Relaxed structures from a DFT study of these cases:
- a 2-atom Co cluster on Ir(111)
- a single Co adatom on Ir(111)
- a 3-atom Co cluster on Ir(111)
- a 4-atom Co cluster on Ir(111)
- a 5-atom Co cluster on Ir(111)
- a 6-atom Co cluster on Ir(111)

They can include metastable forms and reference structures, such as a clean host or a free molecule. Learned potentials proposed many of the starting structures, and made any amorphous part.

A slab (CoIr64, net moment 2.5 μB), relaxed in r2SCAN+rVV10 with the first 32 atoms held:
65
Lattice="10.8442 0 0 5.4221 9.3913 0 0 0 25.1" pbc="T T F"
Ir 1.356 0.783 2
Ir 4.067 0.783 2
Ir 6.778 0.783 2
Ir 9.489 0.783 2
Ir 2.711 3.13 2
Ir 5.422 3.13 2
Ir 8.133 3.13 2
Ir 10.844 3.13 2
Ir 4.067 5.478 2
Ir 6.778 5.478 2
Ir 9.489 5.478 2
Ir 12.2 5.478 2
Ir 5.422 7.826 2
Ir 8.133 7.826 2
Ir 10.844 7.826 2
Ir 13.555 7.826 2
Ir 2.711 1.565 4.214
Ir 5.422 1.565 4.214
Ir 8.133 1.565 4.214
Ir 10.844 1.565 4.214
Ir 4.067 3.913 4.214
Ir 6.778 3.913 4.214
Ir 9.489 3.913 4.214
Ir 12.2 3.913 4.214
Ir 5.422 6.261 4.214
Ir 8.133 6.261 4.214
Ir 10.844 6.261 4.214
Ir 13.555 6.261 4.214
Ir 6.778 8.609 4.214
Ir 9.489 8.609 4.214
Ir 12.2 8.609 4.214
Ir 14.911 8.609 4.214
Ir 2.712 -0.001 6.395
Ir 5.422 0 6.389
Ir 8.132 -0.001 6.395
Ir 1.362 2.352 6.393
Ir 4.072 2.354 6.397
Ir 6.772 2.354 6.397
Ir 9.481 2.352 6.393
Ir 2.719 4.697 6.397
Ir 5.422 4.695 6.402
Ir 8.125 4.697 6.397
Ir 10.844 4.696 6.395
Ir 4.069 7.035 6.397
Ir 6.775 7.035 6.397
Ir 9.488 7.043 6.388
Ir 12.199 7.043 6.389
Ir 5.422 9.383 6.393
Ir 1.352 0.784 8.566
Ir 4.062 0.775 8.566
Ir 6.781 0.775 8.566
Ir 9.492 0.785 8.566
Ir 2.699 3.123 8.569
Ir 5.422 3.072 8.6
Ir 8.145 3.123 8.569
Ir 10.844 3.127 8.566
Ir 4.016 5.507 8.6
Ir 6.828 5.507 8.599
Ir 9.496 5.478 8.566
Ir 12.191 5.478 8.566
Ir 5.421 7.84 8.569
Ir 8.136 7.833 8.566
Ir 10.844 7.826 8.562
Ir 13.55 7.833 8.566
Co 5.423 4.697 10.424

A slab (CoIr64, net moment 2.5 μB), relaxed in r2SCAN+rVV10 with the first 32 atoms held:
65
Lattice="10.8442 0 0 5.4221 9.3913 0 0 0 25.1" pbc="T T F"
Ir 1.356 0.783 2
Ir 4.067 0.783 2
Ir 6.778 0.783 2
Ir 9.489 0.783 2
Ir 2.711 3.13 2
Ir 5.422 3.13 2
Ir 8.133 3.13 2
Ir 10.844 3.13 2
Ir 4.067 5.478 2
Ir 6.778 5.478 2
Ir 9.489 5.478 2
Ir 12.2 5.478 2
Ir 5.422 7.826 2
Ir 8.133 7.826 2
Ir 10.844 7.826 2
Ir 13.555 7.826 2
Ir 2.711 1.565 4.214
Ir 5.422 1.565 4.214
Ir 8.133 1.565 4.214
Ir 10.844 1.565 4.214
Ir 4.067 3.913 4.214
Ir 6.778 3.913 4.214
Ir 9.489 3.913 4.214
Ir 12.2 3.913 4.214
Ir 5.422 6.261 4.214
Ir 8.133 6.261 4.214
Ir 10.844 6.261 4.214
Ir 13.555 6.261 4.214
Ir 6.778 8.609 4.214
Ir 9.489 8.609 4.214
Ir 12.2 8.609 4.214
Ir 14.911 8.609 4.214
Ir 0.006 0.004 6.396
Ir 2.711 0.004 6.399
Ir 5.415 0.003 6.395
Ir 8.133 0.001 6.391
Ir 1.359 2.345 6.398
Ir 4.062 2.345 6.399
Ir 6.773 2.349 6.394
Ir 9.492 2.349 6.394
Ir 2.71 4.688 6.395
Ir 5.421 4.691 6.394
Ir 8.132 4.695 6.389
Ir 10.844 4.691 6.394
Ir 4.067 7.042 6.391
Ir 6.78 7.046 6.394
Ir 9.485 7.045 6.394
Ir 12.198 7.042 6.391
Ir 1.32 0.762 8.603
Ir 4.104 0.762 8.603
Ir 6.783 0.78 8.564
Ir 9.484 0.78 8.564
Ir 5.434 3.137 8.573
Ir 8.133 3.131 8.564
Ir 10.833 3.137 8.573
Ir 2.712 3.173 8.603
Ir 4.067 5.484 8.564
Ir 6.779 5.478 8.564
Ir 9.488 5.478 8.564
Ir 12.2 5.485 8.564
Ir 5.418 7.823 8.564
Ir 8.133 7.813 8.573
Ir 10.85 7.823 8.564
Ir 13.556 7.827 8.564
Co 2.709 1.564 10.46

A slab (CoIr64, net moment 2.3 μB), relaxed in RPBE with the first 32 atoms held:
65
Lattice="10.9924 0 0 5.4962 9.5197 0 0 0 25.4431" pbc="T T F"
Ir 1.375 0.794 2.027
Ir 4.122 0.794 2.027
Ir 6.871 0.794 2.027
Ir 9.619 0.794 2.027
Ir 2.748 3.173 2.027
Ir 5.496 3.173 2.027
Ir 8.244 3.173 2.027
Ir 10.992 3.173 2.027
Ir 4.122 5.553 2.027
Ir 6.871 5.553 2.027
Ir 9.619 5.553 2.027
Ir 12.367 5.553 2.027
Ir 5.496 7.933 2.027
Ir 8.244 7.933 2.027
Ir 10.992 7.933 2.027
Ir 13.74 7.933 2.027
Ir 2.748 1.586 4.272
Ir 5.496 1.586 4.272
Ir 8.244 1.586 4.272
Ir 10.992 1.586 4.272
Ir 4.122 3.966 4.272
Ir 6.871 3.966 4.272
Ir 9.619 3.966 4.272
Ir 12.367 3.966 4.272
Ir 5.496 6.347 4.272
Ir 8.244 6.347 4.272
Ir 10.992 6.347 4.272
Ir 13.74 6.347 4.272
Ir 6.871 8.727 4.272
Ir 9.619 8.727 4.272
Ir 12.367 8.727 4.272
Ir 15.115 8.727 4.272
Ir 2.749 0 6.478
Ir 5.497 0 6.472
Ir 8.244 0 6.478
Ir 1.381 2.384 6.474
Ir 4.129 2.388 6.483
Ir 6.864 2.388 6.483
Ir 9.612 2.384 6.474
Ir 2.759 4.761 6.483
Ir 5.497 4.76 6.49
Ir 8.234 4.761 6.483
Ir 10.993 4.761 6.478
Ir 4.126 7.13 6.483
Ir 6.866 7.13 6.483
Ir 9.619 7.14 6.472
Ir 12.366 7.14 6.472
Ir 5.497 9.512 6.474
Ir 1.371 0.795 8.678
Ir 4.12 0.785 8.678
Ir 6.873 0.786 8.679
Ir 9.622 0.795 8.678
Ir 5.496 3.097 8.729
Ir 2.731 3.163 8.68
Ir 8.262 3.163 8.68
Ir 10.992 3.169 8.678
Ir 4.056 5.591 8.729
Ir 6.937 5.592 8.729
Ir 9.627 5.555 8.678
Ir 12.359 5.555 8.678
Ir 8.25 7.939 8.678
Ir 10.993 7.933 8.676
Ir 13.736 7.939 8.678
Ir 5.497 7.953 8.68
Co 5.497 4.759 10.492

A slab (Co2Ir64, net moment 5 μB), relaxed in r2SCAN+rVV10 with the first 32 atoms held:
66
Lattice="10.8442 0 0 5.4221 9.3913 0 0 0 25.1" pbc="T T F"
Ir 1.356 0.783 2
Ir 4.067 0.783 2
Ir 6.778 0.783 2
Ir 9.489 0.783 2
Ir 2.711 3.13 2
Ir 5.422 3.13 2
Ir 8.133 3.13 2
Ir 10.844 3.13 2
Ir 4.067 5.478 2
Ir 6.778 5.478 2
Ir 9.489 5.478 2
Ir 12.2 5.478 2
Ir 5.422 7.826 2
Ir 8.133 7.826 2
Ir 10.844 7.826 2
Ir 13.555 7.826 2
Ir 2.711 1.565 4.214
Ir 5.422 1.565 4.214
Ir 8.133 1.565 4.214
Ir 10.844 1.565 4.214
Ir 4.067 3.913 4.214
Ir 6.778 3.913 4.214
Ir 9.489 3.913 4.214
Ir 12.2 3.913 4.214
Ir 5.422 6.261 4.214
Ir 8.133 6.261 4.214
Ir 10.844 6.261 4.214
Ir 13.555 6.261 4.214
Ir 6.778 8.609 4.214
Ir 9.489 8.609 4.214
Ir 12.2 8.609 4.214
Ir 14.911 8.609 4.214
Ir 2.71 0.008 6.394
Ir 5.429 0.008 6.395
Ir 8.131 0.011 6.404
Ir 10.834 0.009 6.4
Ir 4.072 2.348 6.397
Ir 6.781 2.35 6.407
Ir 9.481 2.351 6.404
Ir 12.191 2.351 6.404
Ir 2.711 4.695 6.388
Ir 5.425 4.688 6.395
Ir 8.133 4.684 6.401
Ir 10.842 4.69 6.394
Ir 4.066 7.042 6.392
Ir 6.776 7.037 6.394
Ir 9.49 7.039 6.393
Ir 12.201 7.042 6.393
Ir 6.762 0.712 8.601
Ir 9.5 0.721 8.594
Ir 1.366 0.774 8.572
Ir 4.055 0.776 8.569
Ir 2.718 3.13 8.567
Ir 5.381 3.152 8.609
Ir 8.151 3.191 8.597
Ir 10.891 3.152 8.607
Ir 4.066 5.477 8.565
Ir 6.772 5.497 8.566
Ir 9.494 5.505 8.565
Ir 12.201 5.478 8.565
Ir 5.429 7.818 8.565
Ir 8.134 7.829 8.566
Ir 10.839 7.82 8.565
Ir 13.557 7.808 8.566
Co 9.48 2.244 10.493
Co 6.948 2.284 10.454

A slab (Co2Ir64, net moment 4.9 μB), relaxed in r2SCAN+rVV10 with the first 32 atoms held:
66
Lattice="10.8442 0 0 5.4221 9.3913 0 0 0 25.1" pbc="T T F"
Ir 1.356 0.783 2
Ir 4.067 0.783 2
Ir 6.778 0.783 2
Ir 9.489 0.783 2
Ir 2.711 3.13 2
Ir 5.422 3.13 2
Ir 8.133 3.13 2
Ir 10.844 3.13 2
Ir 4.067 5.478 2
Ir 6.778 5.478 2
Ir 9.489 5.478 2
Ir 12.2 5.478 2
Ir 5.422 7.826 2
Ir 8.133 7.826 2
Ir 10.844 7.826 2
Ir 13.555 7.826 2
Ir 2.711 1.565 4.214
Ir 5.422 1.565 4.214
Ir 8.133 1.565 4.214
Ir 10.844 1.565 4.214
Ir 4.067 3.913 4.214
Ir 6.778 3.913 4.214
Ir 9.489 3.913 4.214
Ir 12.2 3.913 4.214
Ir 5.422 6.261 4.214
Ir 8.133 6.261 4.214
Ir 10.844 6.261 4.214
Ir 13.555 6.261 4.214
Ir 6.778 8.609 4.214
Ir 9.489 8.609 4.214
Ir 12.2 8.609 4.214
Ir 14.911 8.609 4.214
Ir 0.001 0.002 6.392
Ir 2.722 0 6.404
Ir 5.419 0.002 6.411
Ir 8.124 0.003 6.394
Ir 1.358 2.346 6.395
Ir 4.072 2.338 6.404
Ir 6.772 2.339 6.405
Ir 9.485 2.35 6.392
Ir 2.71 4.694 6.392
Ir 5.423 4.69 6.389
Ir 8.135 4.695 6.396
Ir 10.84 4.697 6.392
Ir 6.782 7.045 6.389
Ir 12.192 7.05 6.394
Ir 14.909 7.044 6.393
Ir 9.493 7.052 6.405
Ir 1.331 0.786 8.569
Ir 4 0.821 8.62
Ir 6.836 0.78 8.609
Ir 9.49 0.778 8.562
Ir 2.695 3.15 8.569
Ir 8.144 3.14 8.575
Ir 10.843 3.131 8.565
Ir 5.424 3.162 8.606
Ir 4.07 5.477 8.562
Ir 6.774 5.48 8.561
Ir 9.486 5.464 8.575
Ir 12.204 5.479 8.562
Ir 5.425 7.823 8.563
Ir 8.107 7.808 8.606
Ir 10.876 7.776 8.609
Ir 13.562 7.822 8.56
Co 5.422 1.447 10.488
Co 9.592 8.669 10.488

A slab (Co2Ir64, net moment 4.4 μB), relaxed in RPBE with the first 32 atoms held:
66
Lattice="10.9924 0 0 5.4962 9.5197 0 0 0 25.4431" pbc="T T F"
Ir 1.375 0.794 2.027
Ir 4.122 0.794 2.027
Ir 6.871 0.794 2.027
Ir 9.619 0.794 2.027
Ir 2.748 3.173 2.027
Ir 5.496 3.173 2.027
Ir 8.244 3.173 2.027
Ir 10.992 3.173 2.027
Ir 4.122 5.553 2.027
Ir 6.871 5.553 2.027
Ir 9.619 5.553 2.027
Ir 12.367 5.553 2.027
Ir 5.496 7.933 2.027
Ir 8.244 7.933 2.027
Ir 10.992 7.933 2.027
Ir 13.74 7.933 2.027
Ir 2.748 1.586 4.272
Ir 5.496 1.586 4.272
Ir 8.244 1.586 4.272
Ir 10.992 1.586 4.272
Ir 4.122 3.966 4.272
Ir 6.871 3.966 4.272
Ir 9.619 3.966 4.272
Ir 12.367 3.966 4.272
Ir 5.496 6.347 4.272
Ir 8.244 6.347 4.272
Ir 10.992 6.347 4.272
Ir 13.74 6.347 4.272
Ir 6.871 8.727 4.272
Ir 9.619 8.727 4.272
Ir 12.367 8.727 4.272
Ir 15.115 8.727 4.272
Ir 2.748 0.009 6.475
Ir 5.505 0.009 6.48
Ir 8.244 0.011 6.49
Ir 10.984 0.009 6.481
Ir 4.132 2.382 6.488
Ir 6.877 2.381 6.494
Ir 9.612 2.381 6.493
Ir 12.357 2.382 6.488
Ir 2.748 4.757 6.472
Ir 5.5 4.753 6.479
Ir 8.244 4.75 6.479
Ir 10.99 4.753 6.478
Ir 4.121 7.137 6.475
Ir 6.868 7.137 6.473
Ir 9.621 7.136 6.473
Ir 12.368 7.137 6.475
Ir 6.855 0.706 8.728
Ir 9.633 0.707 8.729
Ir 1.387 0.785 8.683
Ir 4.109 0.785 8.683
Ir 2.748 3.175 8.681
Ir 5.462 3.195 8.735
Ir 11.027 3.195 8.735
Ir 8.246 3.261 8.71
Ir 4.124 5.545 8.677
Ir 12.366 5.545 8.677
Ir 6.867 5.58 8.675
Ir 9.622 5.58 8.675
Ir 5.502 7.928 8.676
Ir 8.244 7.938 8.676
Ir 10.986 7.927 8.676
Ir 13.741 7.907 8.677
Co 7.058 2.228 10.569
Co 9.431 2.224 10.576

A slab (Co3Ir64, net moment 7.1 μB), relaxed in r2SCAN+rVV10 with the first 32 atoms held:
67
Lattice="10.8442 0 0 5.4221 9.3913 0 0 0 25.1" pbc="T T F"
Ir 1.356 0.783 2
Ir 4.067 0.783 2
Ir 6.778 0.783 2
Ir 9.489 0.783 2
Ir 2.711 3.13 2
Ir 5.422 3.13 2
Ir 8.133 3.13 2
Ir 10.844 3.13 2
Ir 4.067 5.478 2
Ir 6.778 5.478 2
Ir 9.489 5.478 2
Ir 12.2 5.478 2
Ir 5.422 7.826 2
Ir 8.133 7.826 2
Ir 10.844 7.826 2
Ir 13.555 7.826 2
Ir 2.711 1.565 4.214
Ir 5.422 1.565 4.214
Ir 8.133 1.565 4.214
Ir 10.844 1.565 4.214
Ir 4.067 3.913 4.214
Ir 6.778 3.913 4.214
Ir 9.489 3.913 4.214
Ir 12.2 3.913 4.214
Ir 5.422 6.261 4.214
Ir 8.133 6.261 4.214
Ir 10.844 6.261 4.214
Ir 13.555 6.261 4.214
Ir 6.778 8.609 4.214
Ir 9.489 8.609 4.214
Ir 12.2 8.609 4.214
Ir 14.911 8.609 4.214
Ir 5.417 0.001 6.396
Ir 8.139 0.001 6.395
Ir 1.355 2.34 6.393
Ir 4.064 2.343 6.395
Ir 6.777 2.348 6.387
Ir 9.49 2.343 6.396
Ir 2.717 4.692 6.391
Ir 5.425 4.7 6.395
Ir 8.13 4.7 6.395
Ir 10.839 4.692 6.392
Ir 4.073 7.047 6.393
Ir 9.482 7.047 6.393
Ir 12.2 7.05 6.392
Ir 6.777 7.051 6.413
Ir 5.429 9.387 6.413
Ir 8.126 9.387 6.414
Ir 4.107 0.806 8.618
Ir 6.778 0.785 8.566
Ir 9.447 0.806 8.618
Ir 1.355 0.864 8.608
Ir 5.425 3.129 8.566
Ir 8.13 3.128 8.566
Ir 2.714 3.15 8.564
Ir 10.841 3.151 8.565
Ir 6.777 5.43 8.618
Ir 4.051 5.465 8.565
Ir 9.504 5.465 8.565
Ir 12.2 5.479 8.564
Ir 5.352 7.786 8.608
Ir 8.203 7.785 8.608
Ir 10.863 7.819 8.565
Ir 13.536 7.819 8.565
Co 6.779 7.173 10.491
Co 5.535 9.328 10.491
Co 8.021 9.327 10.491

A slab (Co3Ir64, net moment 7.3 μB), relaxed in r2SCAN+rVV10 with the first 32 atoms held:
67
Lattice="10.8442 0 0 5.4221 9.3913 0 0 0 25.1" pbc="T T F"
Ir 1.356 0.783 2
Ir 4.067 0.783 2
Ir 6.778 0.783 2
Ir 9.489 0.783 2
Ir 2.711 3.13 2
Ir 5.422 3.13 2
Ir 8.133 3.13 2
Ir 10.844 3.13 2
Ir 4.067 5.478 2
Ir 6.778 5.478 2
Ir 9.489 5.478 2
Ir 12.2 5.478 2
Ir 5.422 7.826 2
Ir 8.133 7.826 2
Ir 10.844 7.826 2
Ir 13.555 7.826 2
Ir 2.711 1.565 4.214
Ir 5.422 1.565 4.214
Ir 8.133 1.565 4.214
Ir 10.844 1.565 4.214
Ir 4.067 3.913 4.214
Ir 6.778 3.913 4.214
Ir 9.489 3.913 4.214
Ir 12.2 3.913 4.214
Ir 5.422 6.261 4.214
Ir 8.133 6.261 4.214
Ir 10.844 6.261 4.214
Ir 13.555 6.261 4.214
Ir 6.778 8.609 4.214
Ir 9.489 8.609 4.214
Ir 12.2 8.609 4.214
Ir 14.911 8.609 4.214
Ir 1.355 2.347 6.391
Ir 4.065 2.35 6.396
Ir 6.775 2.346 6.391
Ir 9.487 2.346 6.385
Ir 5.412 4.705 6.409
Ir 8.131 4.695 6.385
Ir 10.843 4.695 6.382
Ir 13.558 4.705 6.403
Ir 4.066 7.043 6.408
Ir 6.766 7.042 6.403
Ir 9.488 7.044 6.392
Ir 12.209 7.041 6.403
Ir 8.129 9.389 6.396
Ir 10.845 9.389 6.396
Ir 13.558 9.378 6.409
Ir 16.259 9.382 6.403
Ir 1.365 0.799 8.569
Ir 4.066 0.782 8.567
Ir 6.765 0.802 8.57
Ir 9.488 0.808 8.61
Ir 2.701 3.114 8.568
Ir 5.433 3.109 8.57
Ir 8.137 3.133 8.56
Ir 10.842 3.132 8.56
Ir 4.068 5.402 8.619
Ir 6.799 5.465 8.609
Ir 9.489 5.475 8.56
Ir 12.181 5.468 8.61
Ir 8.153 7.826 8.569
Ir 10.825 7.826 8.568
Ir 5.493 7.867 8.626
Ir 13.49 7.865 8.619
Co 5.322 6.331 10.521
Co 13.681 6.334 10.542
Co 14.922 8.486 10.521

A slab (Co3Ir64, net moment 7.5 μB), relaxed in r2SCAN+rVV10 with the first 32 atoms held:
67
Lattice="10.8442 0 0 5.4221 9.3913 0 0 0 25.1" pbc="T T F"
Ir 1.356 0.783 2
Ir 4.067 0.783 2
Ir 6.778 0.783 2
Ir 9.489 0.783 2
Ir 2.711 3.13 2
Ir 5.422 3.13 2
Ir 8.133 3.13 2
Ir 10.844 3.13 2
Ir 4.067 5.478 2
Ir 6.778 5.478 2
Ir 9.489 5.478 2
Ir 12.2 5.478 2
Ir 5.422 7.826 2
Ir 8.133 7.826 2
Ir 10.844 7.826 2
Ir 13.555 7.826 2
Ir 2.711 1.565 4.214
Ir 5.422 1.565 4.214
Ir 8.133 1.565 4.214
Ir 10.844 1.565 4.214
Ir 4.067 3.913 4.214
Ir 6.778 3.913 4.214
Ir 9.489 3.913 4.214
Ir 12.2 3.913 4.214
Ir 5.422 6.261 4.214
Ir 8.133 6.261 4.214
Ir 10.844 6.261 4.214
Ir 13.555 6.261 4.214
Ir 6.778 8.609 4.214
Ir 9.489 8.609 4.214
Ir 12.2 8.609 4.214
Ir 14.911 8.609 4.214
Ir 2.711 0 6.39
Ir 9.488 2.348 6.401
Ir 1.358 2.351 6.391
Ir 4.065 2.359 6.405
Ir 6.773 2.353 6.395
Ir 2.714 4.698 6.404
Ir 5.424 4.694 6.399
Ir 8.126 4.697 6.395
Ir 10.849 4.698 6.393
Ir 4.066 7.039 6.404
Ir 6.767 7.039 6.405
Ir 9.489 7.045 6.392
Ir 12.21 7.038 6.409
Ir 5.42 9.387 6.391
Ir 10.843 9.39 6.392
Ir 13.556 9.386 6.393
Ir 4.072 5.474 8.542
Ir 1.355 0.783 8.563
Ir 4.064 0.775 8.567
Ir 6.778 0.781 8.566
Ir 9.489 0.793 8.571
Ir 2.695 3.078 8.606
Ir 5.434 3.074 8.609
Ir 8.141 3.126 8.571
Ir 10.835 3.125 8.571
Ir 6.832 5.495 8.609
Ir 9.489 5.478 8.565
Ir 12.144 5.491 8.612
Ir 8.138 7.832 8.567
Ir 10.839 7.829 8.569
Ir 5.458 7.866 8.607
Ir 13.516 7.868 8.613
Co 2.803 4.745 10.501
Co 5.326 4.747 10.506
Co 4.068 6.936 10.501

A slab (Co3Ir64, net moment 6.4 μB), relaxed in RPBE with the first 32 atoms held:
67
Lattice="10.9924 0 0 5.4962 9.5197 0 0 0 25.4431" pbc="T T F"
Ir 1.375 0.794 2.027
Ir 4.122 0.794 2.027
Ir 6.871 0.794 2.027
Ir 9.619 0.794 2.027
Ir 2.748 3.173 2.027
Ir 5.496 3.173 2.027
Ir 8.244 3.173 2.027
Ir 10.992 3.173 2.027
Ir 4.122 5.553 2.027
Ir 6.871 5.553 2.027
Ir 9.619 5.553 2.027
Ir 12.367 5.553 2.027
Ir 5.496 7.933 2.027
Ir 8.244 7.933 2.027
Ir 10.992 7.933 2.027
Ir 13.74 7.933 2.027
Ir 2.748 1.586 4.272
Ir 5.496 1.586 4.272
Ir 8.244 1.586 4.272
Ir 10.992 1.586 4.272
Ir 4.122 3.966 4.272
Ir 6.871 3.966 4.272
Ir 9.619 3.966 4.272
Ir 12.367 3.966 4.272
Ir 5.496 6.347 4.272
Ir 8.244 6.347 4.272
Ir 10.992 6.347 4.272
Ir 13.74 6.347 4.272
Ir 6.871 8.727 4.272
Ir 9.619 8.727 4.272
Ir 12.367 8.727 4.272
Ir 15.115 8.727 4.272
Ir 5.49 0.002 6.481
Ir 8.251 0.002 6.482
Ir 1.374 2.367 6.48
Ir 4.121 2.374 6.481
Ir 6.87 2.38 6.472
Ir 9.62 2.374 6.482
Ir 2.754 4.757 6.471
Ir 5.501 4.764 6.481
Ir 8.24 4.764 6.481
Ir 10.987 4.757 6.471
Ir 4.134 7.146 6.48
Ir 6.87 7.148 6.497
Ir 9.607 7.146 6.48
Ir 12.367 7.146 6.471
Ir 5.504 9.516 6.498
Ir 8.237 9.515 6.498
Ir 4.158 0.814 8.737
Ir 6.87 0.798 8.679
Ir 9.583 0.814 8.738
Ir 1.374 0.878 8.726
Ir 2.751 3.196 8.677
Ir 5.5 3.171 8.679
Ir 8.24 3.172 8.679
Ir 10.989 3.196 8.677
Ir 4.104 5.539 8.677
Ir 6.87 5.512 8.737
Ir 9.637 5.539 8.676
Ir 12.367 5.553 8.675
Ir 5.423 7.891 8.726
Ir 8.318 7.891 8.725
Ir 11.014 7.925 8.677
Ir 13.719 7.925 8.677
Co 6.872 7.347 10.64
Co 5.679 9.414 10.642
Co 8.066 9.415 10.64

A slab (Co4Ir64, net moment 9.7 μB), relaxed in r2SCAN+rVV10 with the first 32 atoms held:
68
Lattice="10.8442 0 0 5.4221 9.3913 0 0 0 25.1" pbc="T T F"
Ir 1.356 0.783 2
Ir 4.067 0.783 2
Ir 6.778 0.783 2
Ir 9.489 0.783 2
Ir 2.711 3.13 2
Ir 5.422 3.13 2
Ir 8.133 3.13 2
Ir 10.844 3.13 2
Ir 4.067 5.478 2
Ir 6.778 5.478 2
Ir 9.489 5.478 2
Ir 12.2 5.478 2
Ir 5.422 7.826 2
Ir 8.133 7.826 2
Ir 10.844 7.826 2
Ir 13.555 7.826 2
Ir 2.711 1.565 4.214
Ir 5.422 1.565 4.214
Ir 8.133 1.565 4.214
Ir 10.844 1.565 4.214
Ir 4.067 3.913 4.214
Ir 6.778 3.913 4.214
Ir 9.489 3.913 4.214
Ir 12.2 3.913 4.214
Ir 5.422 6.261 4.214
Ir 8.133 6.261 4.214
Ir 10.844 6.261 4.214
Ir 13.555 6.261 4.214
Ir 6.778 8.609 4.214
Ir 9.489 8.609 4.214
Ir 12.2 8.609 4.214
Ir 14.911 8.609 4.214
Ir 2.713 0.001 6.402
Ir 5.42 -0.001 6.399
Ir 8.133 0.001 6.389
Ir 1.361 2.337 6.414
Ir 4.064 2.346 6.398
Ir 6.769 2.342 6.413
Ir 9.487 2.348 6.399
Ir 2.711 4.695 6.386
Ir 5.423 4.695 6.39
Ir 8.132 4.694 6.399
Ir 10.841 4.694 6.392
Ir 4.067 7.044 6.387
Ir 6.779 7.049 6.399
Ir 12.199 7.044 6.386
Ir 9.482 7.053 6.414
Ir 5.427 9.39 6.399
Ir 1.301 0.818 8.624
Ir 4.091 0.797 8.56
Ir 6.81 0.776 8.617
Ir 9.471 0.781 8.569
Ir 8.141 3.135 8.579
Ir 10.831 3.146 8.572
Ir 2.693 3.162 8.612
Ir 5.432 3.161 8.616
Ir 4.065 5.48 8.559
Ir 6.767 5.464 8.569
Ir 9.496 5.459 8.572
Ir 12.202 5.48 8.561
Ir 5.41 7.82 8.613
Ir 8.136 7.761 8.624
Ir 10.862 7.795 8.612
Ir 13.555 7.824 8.56
Co 2.791 1.488 10.551
Co 5.312 1.502 10.558
Co 6.948 8.707 10.561
Co 9.461 8.721 10.551

A slab (Co4Ir64, net moment 9.6 μB), relaxed in r2SCAN+rVV10 with the first 32 atoms held:
68
Lattice="10.8442 0 0 5.4221 9.3913 0 0 0 25.1" pbc="T T F"
Ir 1.356 0.783 2
Ir 4.067 0.783 2
Ir 6.778 0.783 2
Ir 9.489 0.783 2
Ir 2.711 3.13 2
Ir 5.422 3.13 2
Ir 8.133 3.13 2
Ir 10.844 3.13 2
Ir 4.067 5.478 2
Ir 6.778 5.478 2
Ir 9.489 5.478 2
Ir 12.2 5.478 2
Ir 5.422 7.826 2
Ir 8.133 7.826 2
Ir 10.844 7.826 2
Ir 13.555 7.826 2
Ir 2.711 1.565 4.214
Ir 5.422 1.565 4.214
Ir 8.133 1.565 4.214
Ir 10.844 1.565 4.214
Ir 4.067 3.913 4.214
Ir 6.778 3.913 4.214
Ir 9.489 3.913 4.214
Ir 12.2 3.913 4.214
Ir 5.422 6.261 4.214
Ir 8.133 6.261 4.214
Ir 10.844 6.261 4.214
Ir 13.555 6.261 4.214
Ir 6.778 8.609 4.214
Ir 9.489 8.609 4.214
Ir 12.2 8.609 4.214
Ir 14.911 8.609 4.214
Ir 1.361 2.348 6.395
Ir 9.489 2.348 6.398
Ir 4.067 2.357 6.407
Ir 6.773 2.351 6.391
Ir 5.423 4.701 6.409
Ir 8.13 4.701 6.393
Ir 10.847 4.7 6.395
Ir 13.553 4.694 6.389
Ir 4.072 7.041 6.409
Ir 6.772 7.04 6.415
Ir 9.483 7.044 6.397
Ir 12.208 7.039 6.407
Ir 5.425 9.386 6.393
Ir 8.131 9.386 6.397
Ir 10.842 9.39 6.392
Ir 13.556 9.386 6.391
Ir 4.042 5.464 8.54
Ir 1.357 0.796 8.567
Ir 4.071 0.775 8.569
Ir 6.776 0.782 8.565
Ir 9.486 0.8 8.566
Ir 2.699 3.084 8.608
Ir 5.437 3.08 8.616
Ir 8.146 3.119 8.566
Ir 10.837 3.126 8.571
Ir 6.837 5.434 8.622
Ir 9.501 5.473 8.568
Ir 12.153 5.491 8.608
Ir 8.163 7.844 8.621
Ir 10.84 7.833 8.569
Ir 5.413 7.9 8.622
Ir 13.519 7.864 8.617
Co 2.821 4.762 10.527
Co 5.337 4.778 10.521
Co 4.094 6.926 10.521
Co 6.635 6.962 10.512

A slab (Co4Ir64, net moment 9.4 μB), relaxed in r2SCAN+rVV10 with the first 32 atoms held:
68
Lattice="10.8442 0 0 5.4221 9.3913 0 0 0 25.1" pbc="T T F"
Ir 1.356 0.783 2
Ir 4.067 0.783 2
Ir 6.778 0.783 2
Ir 9.489 0.783 2
Ir 2.711 3.13 2
Ir 5.422 3.13 2
Ir 8.133 3.13 2
Ir 10.844 3.13 2
Ir 4.067 5.478 2
Ir 6.778 5.478 2
Ir 9.489 5.478 2
Ir 12.2 5.478 2
Ir 5.422 7.826 2
Ir 8.133 7.826 2
Ir 10.844 7.826 2
Ir 13.555 7.826 2
Ir 2.711 1.565 4.214
Ir 5.422 1.565 4.214
Ir 8.133 1.565 4.214
Ir 10.844 1.565 4.214
Ir 4.067 3.913 4.214
Ir 6.778 3.913 4.214
Ir 9.489 3.913 4.214
Ir 12.2 3.913 4.214
Ir 5.422 6.261 4.214
Ir 8.133 6.261 4.214
Ir 10.844 6.261 4.214
Ir 13.555 6.261 4.214
Ir 6.778 8.609 4.214
Ir 9.489 8.609 4.214
Ir 12.2 8.609 4.214
Ir 14.911 8.609 4.214
Ir 2.716 0.003 6.399
Ir 5.43 -0.001 6.41
Ir 8.125 -0.001 6.41
Ir 10.839 0.002 6.399
Ir 1.355 2.348 6.39
Ir 4.068 2.342 6.397
Ir 6.778 2.343 6.387
Ir 9.487 2.342 6.397
Ir 5.416 4.692 6.394
Ir 8.139 4.692 6.394
Ir 10.849 4.7 6.4
Ir 13.55 4.7 6.399
Ir 9.492 7.047 6.386
Ir 14.907 7.047 6.386
Ir 6.777 7.051 6.396
Ir 12.199 7.053 6.409
Ir 1.355 0.785 8.568
Ir 4.034 0.802 8.624
Ir 9.523 0.802 8.623
Ir 6.777 0.854 8.613
Ir 2.708 3.128 8.568
Ir 5.421 3.146 8.565
Ir 8.134 3.146 8.564
Ir 10.848 3.127 8.568
Ir 12.2 5.446 8.631
Ir 4.082 5.467 8.565
Ir 6.777 5.476 8.565
Ir 9.473 5.466 8.565
Ir 5.441 7.817 8.566
Ir 8.114 7.817 8.566
Ir 10.787 7.779 8.587
Ir 13.612 7.779 8.587
Co 12.2 7.235 10.546
Co 10.917 9.298 10.515
Co 13.484 9.3 10.515
Co 12.212 8.749 12.342
